Relaxed structures from a DFT study of P on Cu's site at the coherent twin boundary on (111) in Cu (Fm-3m)

They can include metastable forms and reference structures, such as a clean host or a free molecule. Learned potentials proposed many of the starting structures, and made any amorphous part.

A guest at one site (Cu191P), relaxed in r2SCAN:
192
Lattice="7.5852 -4.3793 0 0 8.7586 0 0 0 33.0426" pbc="T T T"
Cu 5.057 -2.92 2.05
Cu 2.528 1.46 2.05
Cu 0 5.839 2.05
Cu 1.265 -0.729 2.054
Cu 3.792 -0.729 2.054
Cu 6.324 -0.731 2.055
Cu 0.001 1.459 2.054
Cu 5.056 1.459 2.054
Cu 1.265 3.649 2.054
Cu 3.792 3.649 2.054
Cu 6.318 3.648 2.055
Cu 2.528 5.842 2.055
Cu 2.528 -1.455 4.123
Cu 5.059 -1.462 4.112
Cu 1.265 0.73 4.121
Cu 3.792 0.73 4.121
Cu 6.324 0.729 4.112
Cu 0.004 2.917 4.123
Cu 2.528 2.919 4.121
Cu 5.053 2.917 4.123
Cu 7.583 2.917 4.112
Cu 1.263 5.113 4.112
Cu 3.794 5.113 4.112
Cu 6.317 5.108 4.112
Cu 3.796 -2.183 6.179
Cu 6.325 -2.195 6.179
Cu 2.528 0.002 6.191
Cu 5.075 -0.011 6.168
Cu 1.266 2.189 6.191
Cu 3.791 2.189 6.191
Cu 6.317 2.184 6.179
Cu 0.007 4.379 6.179
Cu 2.528 4.401 6.168
Cu 5.05 4.379 6.179
Cu 7.566 4.368 6.168
Cu 1.261 6.575 6.179
Cu 5.057 -2.92 8.255
Cu 1.258 -0.727 8.255
Cu 3.798 -0.727 8.255
Cu 6.328 -0.734 8.255
Cu -0.001 1.453 8.255
P 2.528 1.46 8.255
Cu 5.057 1.453 8.255
Cu 6.314 3.646 8.255
Cu 1.269 3.653 8.255
Cu 3.787 3.653 8.255
Cu 0 5.839 8.255
Cu 2.528 5.847 8.255
Cu 3.796 -2.183 10.331
Cu 6.325 -2.195 10.331
Cu 2.528 0.002 10.319
Cu 5.075 -0.011 10.342
Cu 1.266 2.189 10.319
Cu 3.791 2.189 10.319
Cu 6.317 2.184 10.331
Cu 0.007 4.379 10.331
Cu 2.528 4.401 10.342
Cu 5.05 4.379 10.331
Cu 7.566 4.368 10.342
Cu 1.261 6.575 10.331
Cu 2.528 -1.455 12.387
Cu 5.059 -1.462 12.398
Cu 1.265 0.73 12.389
Cu 3.792 0.73 12.389
Cu 6.324 0.729 12.398
Cu 0.004 2.917 12.387
Cu 2.528 2.919 12.389
Cu 5.053 2.917 12.387
Cu 7.583 2.917 12.398
Cu 1.263 5.113 12.398
Cu 3.794 5.113 12.398
Cu 6.317 5.108 12.398
Cu 5.057 -2.92 14.461
Cu 1.265 -0.729 14.456
Cu 3.792 -0.729 14.456
Cu 6.324 -0.731 14.455
Cu 0.001 1.459 14.456
Cu 2.528 1.46 14.461
Cu 5.056 1.459 14.456
Cu 1.265 3.649 14.456
Cu 3.792 3.649 14.456
Cu 6.318 3.648 14.455
Cu 0 5.839 14.461
Cu 2.528 5.842 14.455
Cu 3.792 -2.19 16.52
Cu 6.321 -2.189 16.52
Cu 2.528 0 16.521
Cu 5.058 0 16.519
Cu 1.264 2.19 16.521
Cu 3.793 2.19 16.521
Cu 6.321 2.19 16.52
Cu 0 4.379 16.52
Cu 2.528 4.38 16.519
Cu 5.057 4.379 16.52
Cu 7.584 4.379 16.519
Cu 1.265 6.569 16.52
Cu 6.321 -3.649 18.583
Cu 2.528 -1.461 18.584
Cu 5.057 -1.46 18.583
Cu 1.264 0.73 18.583
Cu 3.793 0.73 18.583
Cu 6.321 0.73 18.583
Cu -0.001 2.92 18.584
Cu 2.528 2.92 18.583
Cu 5.058 2.92 18.584
Cu 1.264 5.109 18.583
Cu 3.793 5.109 18.583
Cu 0 7.299 18.583
Cu 5.057 -2.92 20.648
Cu 1.264 -0.73 20.646
Cu 3.793 -0.73 20.646
Cu 6.321 -0.73 20.646
Cu 0 1.46 20.646
Cu 2.528 1.46 20.644
Cu 5.057 1.46 20.646
Cu 1.264 3.65 20.646
Cu 3.793 3.65 20.646
Cu 6.321 3.649 20.646
Cu 0 5.839 20.648
Cu 2.528 5.839 20.646
Cu 3.792 -2.189 22.709
Cu 6.322 -2.189 22.709
Cu -0.001 0 22.708
Cu 2.528 0 22.707
Cu 5.058 0 22.708
Cu 1.264 2.19 22.707
Cu 3.792 2.19 22.707
Cu 6.32 2.19 22.709
Cu 0 4.379 22.709
Cu 2.528 4.38 22.708
Cu 5.057 4.379 22.709
Cu 1.265 6.569 22.709
Cu 6.321 -3.65 24.776
Cu 2.528 -1.459 24.776
Cu 5.057 -1.46 24.776
Cu 1.264 0.73 24.776
Cu 3.793 0.73 24.776
Cu 6.321 0.729 24.776
Cu 0.001 2.919 24.776
Cu 2.528 2.92 24.776
Cu 5.056 2.919 24.776
Cu 1.264 5.11 24.776
Cu 3.792 5.11 24.776
Cu -0.001 7.299 24.776
Cu 3.792 -2.189 26.844
Cu 6.322 -2.189 26.844
Cu -0.001 0 26.844
Cu 2.528 0 26.845
Cu 5.058 0 26.844
Cu 1.264 2.19 26.845
Cu 3.792 2.19 26.845
Cu 6.32 2.19 26.844
Cu 0 4.379 26.844
Cu 2.528 4.38 26.844
Cu 5.057 4.379 26.844
Cu 1.265 6.569 26.844
Cu 5.057 -2.92 28.905
Cu 1.264 -0.73 28.907
Cu 3.793 -0.73 28.907
Cu 6.321 -0.73 28.906
Cu 0 1.46 28.907
Cu 2.528 1.46 28.908
Cu 5.057 1.46 28.907
Cu 1.264 3.65 28.907
Cu 3.793 3.65 28.907
Cu 6.321 3.649 28.906
Cu 0 5.839 28.905
Cu 2.528 5.839 28.906
Cu 6.321 -3.649 30.969
Cu 2.528 -1.461 30.969
Cu 5.057 -1.46 30.969
Cu 1.264 0.73 30.97
Cu 3.793 0.73 30.97
Cu 6.321 0.73 30.969
Cu -0.001 2.92 30.969
Cu 2.528 2.92 30.97
Cu 5.058 2.92 30.969
Cu 1.264 5.109 30.969
Cu 3.793 5.109 30.969
Cu 0 7.299 30.969
Cu 3.792 -2.19 33.033
Cu 6.321 -2.189 33.033
Cu 2.528 0 33.031
Cu 5.058 0 33.034
Cu 1.264 2.19 33.031
Cu 3.793 2.19 33.031
Cu 6.321 2.19 33.033
Cu 0 4.379 33.033
Cu 2.528 4.38 33.034
Cu 5.057 4.379 33.033
Cu 7.584 4.379 33.034
Cu 1.265 6.569 33.033

A guest at one site (Cu191P), relaxed in r2SCAN:
192
Lattice="7.5852 -4.3793 0 0 8.7586 0 0 0 33.0426" pbc="T T T"
Cu 3.796 -0.73 2.05
Cu 6.319 -0.726 2.05
Cu 5.055 1.457 2.05
Cu 3.789 3.649 2.05
Cu 1.266 3.653 2.05
Cu 2.531 5.836 2.05
Cu 5.06 -2.921 2.057
Cu 1.264 -0.73 2.053
Cu 0 1.459 2.053
Cu 2.525 1.458 2.057
Cu 6.321 3.65 2.053
Cu 0 5.843 2.057
Cu 6.323 -3.651 4.121
Cu 2.545 -1.469 4.102
Cu 5.064 -1.461 4.12
Cu 1.262 0.729 4.121
Cu 3.788 0.724 4.12
Cu 6.319 0.737 4.12
Cu 0 2.939 4.102
Cu 2.521 2.918 4.12
Cu 5.04 2.91 4.102
Cu 1.266 5.116 4.12
Cu 3.798 5.104 4.12
Cu 0 7.301 4.121
Cu 3.793 -2.19 6.186
Cu 6.322 -2.191 6.187
P 0 0 6.202
Cu 2.526 0 6.187
Cu 5.057 0 6.187
Cu 1.263 2.188 6.187
Cu 3.792 2.189 6.186
Cu 6.322 2.192 6.187
Cu 0 4.38 6.186
Cu 2.528 4.379 6.187
Cu 5.059 4.379 6.187
Cu 1.263 6.571 6.187
Cu 5.041 -2.91 8.276
Cu 1.263 -0.729 8.262
Cu 3.788 -0.726 8.259
Cu 6.32 -0.735 8.259
Cu 0 1.458 8.262
Cu 2.545 1.469 8.276
Cu 5.062 1.462 8.259
Cu 1.265 3.644 8.259
Cu 3.797 3.653 8.259
Cu 6.323 3.65 8.262
Cu 0 5.82 8.276
Cu 2.523 5.841 8.259
Cu 3.788 -2.187 10.337
Cu 6.321 -2.192 10.328
Cu 0 0 10.334
Cu 2.526 0.001 10.328
Cu 5.057 0 10.329
Cu 1.264 2.187 10.328
Cu 3.797 2.192 10.337
Cu 6.323 2.191 10.328
Cu 0 4.374 10.337
Cu 2.528 4.379 10.329
Cu 5.059 4.38 10.328
Cu 1.262 6.571 10.328
Cu 6.321 -3.65 12.396
Cu 2.527 -1.459 12.394
Cu 5.058 -1.46 12.391
Cu 1.264 0.73 12.396
Cu 3.792 0.729 12.391
Cu 6.321 0.731 12.391
Cu 0 2.917 12.394
Cu 2.527 2.919 12.391
Cu 5.059 2.921 12.394
Cu 1.264 5.11 12.391
Cu 3.793 5.108 12.391
Cu 0 7.299 12.396
Cu 5.056 -2.919 14.457
Cu 1.264 -0.73 14.459
Cu 3.793 -0.73 14.454
Cu 6.321 -0.729 14.454
Cu 0 1.46 14.459
Cu 2.529 1.46 14.457
Cu 5.056 1.46 14.454
Cu 1.264 3.65 14.454
Cu 3.792 3.649 14.454
Cu 6.321 3.649 14.459
Cu 0 5.839 14.457
Cu 2.529 5.839 14.454
Cu 3.792 -2.189 16.519
Cu 6.321 -2.189 16.519
Cu 0 0 16.521
Cu 2.53 0 16.519
Cu 5.057 0 16.518
Cu 1.265 2.191 16.519
Cu 3.793 2.19 16.519
Cu 6.32 2.189 16.519
Cu 0 4.379 16.519
Cu 2.528 4.379 16.518
Cu 5.056 4.379 16.519
Cu 1.265 6.568 16.519
Cu 6.32 -3.649 18.581
Cu 2.529 -1.46 18.582
Cu 5.056 -1.46 18.582
Cu 1.265 0.73 18.581
Cu 3.793 0.73 18.582
Cu 6.321 0.729 18.582
Cu 0 2.92 18.582
Cu 2.529 2.92 18.582
Cu 5.056 2.919 18.582
Cu 1.264 5.109 18.582
Cu 3.792 5.11 18.582
Cu 0 7.298 18.581
Cu 5.056 -2.919 20.645
Cu 1.264 -0.73 20.644
Cu 3.793 -0.73 20.645
Cu 6.321 -0.73 20.645
Cu 0 1.459 20.644
Cu 2.529 1.46 20.645
Cu 5.057 1.46 20.645
Cu 1.264 3.65 20.645
Cu 3.792 3.649 20.645
Cu 6.321 3.65 20.644
Cu 0 5.839 20.645
Cu 2.529 5.839 20.645
Cu 3.793 -2.19 22.707
Cu 6.321 -2.19 22.707
Cu 0 0 22.707
Cu 2.528 0 22.707
Cu 5.057 0 22.707
Cu 1.264 2.189 22.707
Cu 3.792 2.19 22.707
Cu 6.321 2.19 22.707
Cu 0 4.379 22.707
Cu 2.528 4.379 22.707
Cu 5.057 4.38 22.707
Cu 1.264 6.569 22.707
Cu 6.321 -3.649 24.776
Cu 2.529 -1.46 24.775
Cu 5.057 -1.46 24.774
Cu 1.264 0.73 24.776
Cu 3.792 0.73 24.774
Cu 6.321 0.73 24.774
Cu 0 2.92 24.775
Cu 2.528 2.919 24.774
Cu 5.056 2.919 24.775
Cu 1.264 5.109 24.774
Cu 3.793 5.109 24.774
Cu 0 7.299 24.776
Cu 3.793 -2.19 26.843
Cu 6.321 -2.19 26.843
Cu 0 0 26.844
Cu 2.529 0 26.843
Cu 5.057 0 26.841
Cu 1.264 2.19 26.843
Cu 3.792 2.19 26.843
Cu 6.321 2.189 26.843
Cu 0 4.379 26.843
Cu 2.528 4.379 26.841
Cu 5.057 4.379 26.843
Cu 1.264 6.569 26.843
Cu 5.056 -2.919 28.904
Cu 1.265 -0.73 28.905
Cu 3.793 -0.729 28.905
Cu 6.32 -0.73 28.905
Cu 0 1.46 28.905
Cu 2.529 1.46 28.904
Cu 5.057 1.459 28.905
Cu 1.265 3.649 28.905
Cu 3.792 3.65 28.905
Cu 6.321 3.649 28.905
Cu 0 5.838 28.904
Cu 2.528 5.839 28.905
Cu 6.32 -3.649 30.966
Cu 2.529 -1.46 30.968
Cu 5.056 -1.46 30.968
Cu 1.265 0.73 30.966
Cu 3.793 0.731 30.968
Cu 6.322 0.729 30.968
Cu 0 2.92 30.968
Cu 2.529 2.919 30.968
Cu 5.056 2.919 30.968
Cu 1.264 5.109 30.968
Cu 3.792 5.11 30.968
Cu 0 7.298 30.966
Cu 3.794 -2.19 33.034
Cu 6.321 -2.19 33.031
Cu 0 0 33.025
Cu 2.528 0 33.031
Cu 5.057 0 33.027
Cu 1.264 2.189 33.031
Cu 3.791 2.189 33.034
Cu 6.321 2.19 33.031
Cu 0 4.381 33.034
Cu 2.528 4.379 33.027
Cu 5.057 4.379 33.031
Cu 1.264 6.569 33.031

A guest at one site (Cu191P), relaxed in r2SCAN:
192
Lattice="7.5852 -4.3793 0 0 8.7586 0 0 0 33.0426" pbc="T T T"
Cu 3.81 -0.74 2.037
Cu 6.304 3.639 2.037
Cu 1.264 3.669 2.037
Cu 1.264 -0.728 2.054
Cu 6.328 -0.731 2.054
Cu 0.002 1.459 2.054
Cu 2.527 1.459 2.054
Cu 5.052 1.454 2.054
Cu 7.583 1.466 2.054
Cu 3.786 3.648 2.054
Cu 2.531 5.846 2.054
Cu 5.061 5.834 2.054
Cu 6.322 -3.649 4.123
Cu 2.528 -1.459 4.123
Cu 5.056 -1.459 4.123
P 1.264 0.73 4.127
Cu 3.791 0.73 4.123
Cu 6.321 0.73 4.123
Cu 0 2.918 4.123
Cu 2.528 2.918 4.123
Cu 5.057 2.92 4.123
Cu 1.264 5.109 4.123
Cu 3.793 5.109 4.123
Cu 0.001 7.3 4.123
Cu 6.303 -2.179 6.208
Cu 0.001 0.001 6.191
Cu 2.527 0.001 6.191
Cu 5.052 0.006 6.191
Cu 7.583 -0.007 6.191
Cu 1.264 2.188 6.191
Cu 3.81 2.2 6.208
Cu 6.328 2.191 6.191
Cu 2.531 4.372 6.191
Cu 5.062 4.385 6.191
Cu 1.264 6.548 6.208
Cu 3.785 6.57 6.191
Cu 1.264 -0.73 8.262
Cu 3.789 -0.728 8.259
Cu 6.319 -0.727 8.265
Cu 0 1.46 8.262
Cu 2.528 1.46 8.262
Cu 5.061 1.46 8.265
Cu 7.584 1.456 8.265
Cu 1.264 3.645 8.259
Cu 3.795 3.652 8.265
Cu 6.324 3.651 8.259
Cu 2.53 5.836 8.265
Cu 5.053 5.84 8.265
Cu 3.791 -2.188 10.331
Cu 6.321 -2.19 10.33
Cu 0 0 10.333
Cu 2.528 0 10.333
Cu 5.055 0 10.331
Cu 1.264 2.189 10.333
Cu 3.792 2.189 10.33
Cu 6.322 2.191 10.331
Cu 0.001 4.377 10.331
Cu 2.528 4.377 10.331
Cu 5.059 4.38 10.331
Cu 1.264 6.569 10.33
Cu 6.321 -3.649 12.394
Cu 2.528 -1.46 12.394
Cu 5.057 -1.46 12.392
Cu 1.264 0.73 12.395
Cu 3.792 0.73 12.394
Cu 6.321 0.73 12.39
Cu 0 2.919 12.394
Cu 2.528 2.919 12.394
Cu 5.057 2.92 12.392
Cu 1.264 5.109 12.392
Cu 3.793 5.109 12.39
Cu 0 7.299 12.394
Cu 5.056 -2.92 14.456
Cu 1.264 -0.73 14.456
Cu 3.793 -0.73 14.456
Cu 6.321 -0.729 14.456
Cu 0 1.46 14.456
Cu 2.529 1.46 14.456
Cu 5.057 1.46 14.456
Cu 3.793 3.65 14.456
Cu 6.32 3.649 14.456
Cu 1.264 3.65 14.456
Cu 0 5.839 14.456
Cu 2.529 5.839 14.456
Cu 3.793 -2.19 16.519
Cu 6.321 -2.19 16.518
Cu 0 0 16.518
Cu 2.529 0 16.518
Cu 5.057 0 16.519
Cu 1.264 2.19 16.518
Cu 3.793 2.19 16.518
Cu 6.32 2.19 16.519
Cu 0 4.38 16.519
Cu 2.528 4.38 16.519
Cu 5.056 4.379 16.519
Cu 1.264 6.569 16.518
Cu 6.321 -3.649 18.581
Cu 2.528 -1.46 18.581
Cu 5.057 -1.46 18.581
Cu 1.264 0.73 18.581
Cu 3.793 0.73 18.581
Cu 6.321 0.73 18.582
Cu 0 2.92 18.581
Cu 2.529 2.92 18.581
Cu 5.056 2.919 18.581
Cu 1.264 5.11 18.581
Cu 3.793 5.109 18.582
Cu 0 7.298 18.581
Cu 5.057 -2.919 20.644
Cu 1.264 -0.73 20.644
Cu 3.793 -0.73 20.643
Cu 6.321 -0.73 20.644
Cu 0 1.46 20.644
Cu 2.529 1.46 20.644
Cu 5.057 1.46 20.644
Cu 1.264 3.65 20.643
Cu 3.793 3.649 20.644
Cu 6.321 3.649 20.643
Cu 0 5.839 20.644
Cu 2.528 5.839 20.644
Cu 3.793 -2.189 22.705
Cu 6.32 -2.189 22.706
Cu 0 0 22.707
Cu 2.528 0 22.707
Cu 5.057 0 22.705
Cu 1.264 2.189 22.707
Cu 3.793 2.19 22.706
Cu 6.321 2.19 22.705
Cu 0 4.379 22.705
Cu 2.528 4.379 22.705
Cu 5.057 4.379 22.705
Cu 1.264 6.568 22.706
Cu 6.321 -3.649 24.773
Cu 2.528 -1.46 24.773
Cu 5.056 -1.459 24.774
Cu 1.264 0.73 24.775
Cu 3.793 0.73 24.773
Cu 6.321 0.73 24.772
Cu -0.001 2.919 24.773
Cu 2.529 2.919 24.773
Cu 5.057 2.92 24.774
Cu 1.264 5.109 24.774
Cu 3.793 5.109 24.772
Cu 0 7.298 24.773
Cu 3.792 -2.19 26.841
Cu 6.32 -2.189 26.84
Cu 0 0 26.841
Cu 2.529 0 26.841
Cu 5.057 0 26.841
Cu 1.264 2.19 26.841
Cu 3.793 2.19 26.84
Cu 6.321 2.189 26.841
Cu 0 4.379 26.841
Cu 2.529 4.379 26.841
Cu 5.057 4.38 26.841
Cu 1.264 6.568 26.84
Cu 5.057 -2.919 28.904
Cu 1.264 -0.731 28.901
Cu 3.793 -0.73 28.903
Cu 6.32 -0.73 28.904
Cu -0.001 1.46 28.901
Cu 2.529 1.46 28.901
Cu 5.057 1.461 28.904
Cu 1.264 3.65 28.903
Cu 3.793 3.649 28.904
Cu 6.321 3.649 28.903
Cu 0.001 5.838 28.904
Cu 2.528 5.838 28.904
Cu 6.322 -3.649 30.966
Cu 2.528 -1.459 30.966
Cu 5.058 -1.46 30.969
Cu 1.264 0.73 30.96
Cu 3.792 0.73 30.966
Cu 6.321 0.73 30.963
Cu 0 2.919 30.966
Cu 2.528 2.919 30.966
Cu 5.056 2.919 30.969
Cu 1.264 5.11 30.969
Cu 3.793 5.109 30.963
Cu 0 7.299 30.966
Cu 6.324 -2.191 33.034
Cu 0 0 33.029
Cu 2.528 0 33.029
Cu 5.06 0 33.027
Cu 7.583 0.003 33.027
Cu 1.264 2.189 33.029
Cu 3.79 2.188 33.034
Cu 6.319 2.187 33.027
Cu 2.53 4.383 33.027
Cu 5.053 4.379 33.027
Cu 1.264 6.572 33.034
Cu 3.795 6.566 33.027

A guest at one site (Cu191P), relaxed in r2SCAN:
192
Lattice="7.5852 -4.3793 0 0 8.7586 0 0 0 33.0426" pbc="T T T"
Cu 5.057 -2.92 2.059
Cu 1.265 -0.729 2.059
Cu 3.792 -0.729 2.059
Cu 6.321 -0.73 2.059
Cu 0.001 1.46 2.059
P 2.528 1.46 2.059
Cu 5.055 1.46 2.059
Cu 1.265 3.648 2.059
Cu 3.792 3.648 2.059
Cu 6.321 3.649 2.059
Cu 0 5.839 2.059
Cu 2.528 5.839 2.059
Cu 6.326 -3.644 4.128
Cu 5.05 -1.458 4.128
Cu 7.568 -1.45 4.145
Cu 1.266 0.731 4.128
Cu 3.791 0.731 4.128
Cu 6.316 0.735 4.128
Cu 2.528 2.918 4.128
Cu 5.074 2.93 4.145
Cu 1.262 5.102 4.128
Cu 3.795 5.102 4.128
Cu 0.007 7.3 4.128
Cu 2.528 7.279 4.145
Cu 6.317 -2.19 6.196
Cu 0.003 0.002 6.189
Cu 2.528 0 6.194
Cu 5.054 0.002 6.189
Cu 7.583 0.003 6.196
Cu 1.264 2.19 6.194
Cu 3.792 2.19 6.194
Cu 6.325 2.19 6.196
Cu 2.528 4.376 6.189
Cu 5.059 4.383 6.196
Cu 1.262 6.566 6.196
Cu 3.794 6.566 6.196
Cu 5.057 -2.92 8.265
Cu 1.265 -0.729 8.262
Cu 3.792 -0.729 8.262
Cu 6.32 -0.729 8.259
Cu 0.001 1.46 8.262
Cu 2.528 1.46 8.269
Cu 5.056 1.46 8.262
Cu 1.264 3.649 8.262
Cu 3.792 3.649 8.262
Cu 6.322 3.65 8.259
Cu 0 5.839 8.265
Cu 2.528 5.838 8.259
Cu 6.321 -2.189 10.329
Cu 0 0 10.329
Cu 2.528 -0.001 10.332
Cu 5.057 0 10.329
Cu 7.584 0 10.329
Cu 1.264 2.19 10.332
Cu 3.793 2.19 10.332
Cu 6.321 2.191 10.329
Cu 2.528 4.379 10.329
Cu 5.058 4.379 10.329
Cu 1.265 6.568 10.329
Cu 3.792 6.568 10.329
Cu 6.321 -3.649 12.392
Cu 5.057 -1.46 12.392
Cu 7.584 -1.459 12.392
Cu 1.264 0.73 12.392
Cu 3.793 0.73 12.392
Cu 6.321 0.73 12.392
Cu 2.528 2.92 12.392
Cu 5.058 2.92 12.392
Cu 1.264 5.109 12.392
Cu 3.793 5.109 12.392
Cu 0 7.299 12.392
Cu 2.528 7.298 12.392
Cu 5.057 -2.92 14.456
Cu 1.264 -0.73 14.454
Cu 3.793 -0.73 14.454
Cu 6.321 -0.73 14.454
Cu 0 1.46 14.454
Cu 2.528 1.46 14.453
Cu 5.057 1.46 14.454
Cu 1.264 3.65 14.454
Cu 3.793 3.65 14.454
Cu 6.321 3.649 14.454
Cu 0 5.839 14.456
Cu 2.528 5.839 14.454
Cu 3.792 -2.19 16.517
Cu 6.321 -2.189 16.517
Cu 2.528 0 16.517
Cu 5.058 0 16.517
Cu 1.264 2.19 16.517
Cu 3.792 2.19 16.517
Cu 6.321 2.19 16.517
Cu 0 4.379 16.517
Cu 2.528 4.38 16.517
Cu 5.057 4.379 16.517
Cu 7.584 4.379 16.517
Cu 1.265 6.569 16.517
Cu 6.321 -3.65 18.58
Cu 2.528 -1.46 18.58
Cu 5.057 -1.46 18.58
Cu 1.264 0.73 18.58
Cu 3.793 0.73 18.58
Cu 6.321 0.729 18.58
Cu 0 2.92 18.58
Cu 2.528 2.92 18.58
Cu 5.057 2.92 18.58
Cu 1.265 5.11 18.58
Cu 3.792 5.11 18.58
Cu 0 7.299 18.58
Cu 5.057 -2.92 20.641
Cu 1.264 -0.73 20.643
Cu 3.793 -0.73 20.643
Cu 6.321 -0.73 20.642
Cu 0 1.46 20.643
Cu 2.528 1.46 20.643
Cu 5.057 1.46 20.643
Cu 1.264 3.65 20.643
Cu 3.793 3.65 20.643
Cu 6.321 3.649 20.642
Cu 0 5.839 20.641
Cu 2.528 5.839 20.642
Cu 6.32 -2.189 22.704
Cu 0 0 22.705
Cu 2.528 0 22.705
Cu 5.057 0 22.705
Cu 7.584 0 22.704
Cu 1.264 2.19 22.705
Cu 3.793 2.19 22.705
Cu 6.322 2.19 22.704
Cu 2.528 4.38 22.705
Cu 5.058 4.379 22.704
Cu 1.264 6.568 22.704
Cu 3.792 6.568 22.704
Cu 6.321 -3.649 24.772
Cu 5.056 -1.46 24.772
Cu 7.584 -1.459 24.771
Cu 1.264 0.73 24.772
Cu 3.793 0.73 24.772
Cu 6.321 0.731 24.772
Cu 2.528 2.92 24.772
Cu 5.058 2.92 24.771
Cu 1.263 5.109 24.772
Cu 3.793 5.109 24.772
Cu 0.001 7.299 24.772
Cu 2.528 7.297 24.771
Cu 6.321 -2.189 26.84
Cu 0 0 26.84
Cu 2.528 -0.001 26.838
Cu 5.057 0 26.84
Cu 7.584 0 26.84
Cu 1.263 2.19 26.838
Cu 3.793 2.19 26.838
Cu 6.321 2.191 26.84
Cu 2.528 4.379 26.84
Cu 5.058 4.379 26.84
Cu 1.265 6.568 26.84
Cu 3.792 6.568 26.84
Cu 5.057 -2.92 28.899
Cu 1.264 -0.729 28.902
Cu 3.792 -0.729 28.902
Cu 6.322 -0.73 28.905
Cu 0 1.46 28.902
Cu 2.528 1.46 28.896
Cu 5.056 1.46 28.902
Cu 1.264 3.649 28.902
Cu 3.792 3.649 28.902
Cu 6.32 3.649 28.905
Cu 0 5.839 28.899
Cu 2.528 5.84 28.905
Cu 2.528 -1.456 30.97
Cu 5.059 -1.463 30.963
Cu 1.264 0.73 30.965
Cu 3.792 0.73 30.965
Cu 6.325 0.73 30.963
Cu 0.003 2.918 30.97
Cu 2.528 2.919 30.965
Cu 5.054 2.918 30.97
Cu 7.583 2.916 30.963
Cu 1.262 5.112 30.963
Cu 3.794 5.112 30.963
Cu 6.317 5.109 30.963
Cu 3.795 -2.183 33.032
Cu 6.326 -2.195 33.032
Cu 2.528 0.002 33.032
Cu 5.074 -0.01 33.015
Cu 1.266 2.189 33.032
Cu 3.791 2.189 33.032
Cu 6.316 2.184 33.032
Cu 0.007 4.378 33.032
Cu 2.528 4.399 33.015
Cu 5.05 4.378 33.032
Cu 7.568 4.369 33.015
Cu 1.262 6.576 33.032
